Computed properties of Ga2SiO (I-42d)

Ga2SiO was derived from Al2SiO (I-42d; itself a constructed crystal) by replacing Al by Ga.

r2SCAN: meta-GGA DFT (VASP), gave the structure
PBEsol: plane-wave DFT (Quantum ESPRESSO), relaxed for itself
RPA@r2SCAN: random-phase approximation (VASP), at the r2SCAN geometry
SevenNet-l3i5: machine-learned potential, relaxed for itself

Computing times, on virtual CPUs of a shared Intel Xeon server
Method | k-points | One run
r2SCAN (VASP) | 10×10×10 | not given
PBEsol (Quantum ESPRESSO) | 10×10×10 | 3.8 min on 8 CPUs
TPSS (VASP) | 10×10×10 | not given
RPA@r2SCAN (VASP) | n/a | not given
SevenNet-l3i5 | n/a | under 1 s on 1 CPU
One run is the wall time to compute the 8-atom cell from scratch, at fixed geometry with those k-points, plus any analysis of its bands, orbitals and charges, which differs between methods. The RPA's time for a cell covers about twenty starts of its program, on the primitive cell and several k-meshes, which count as one run.

The RPA's numerical error is about 5 meV per atom in a crystal with a clear gap and 15 in one without, or at times three times that, so it doesn't resolve smaller differences. The density of states is a broadened average over interpolated bands, and can be 20% or more from the value at the Fermi level itself.

The crystal is tetragonal, I-42d (No. 122), with a = 5.030 Å, c = 10.491 Å. Its sites are O 4b (0, 0, 1/2); Ga 8d (1/4, 0.199, 0.3750); Si 4a (0, 0, 0).

At 0 K, SevenNet-l3i5 finds a vibration that is very soft or unstable.

Property | r2SCAN | PBEsol | RPA@r2SCAN | SevenNet-l3i5
Band gap (eV) | 0.07 | 0.00 | n/a | n/a
Formation energy (eV/atom) | −0.595 | −0.545 | −0.601 | −0.448
Volume per atom (Å³) | 16.59 | 16.47 | n/a | 16.85
Density of states at E_F (states/eV per atom) | n/a | 0.07 | n/a | n/a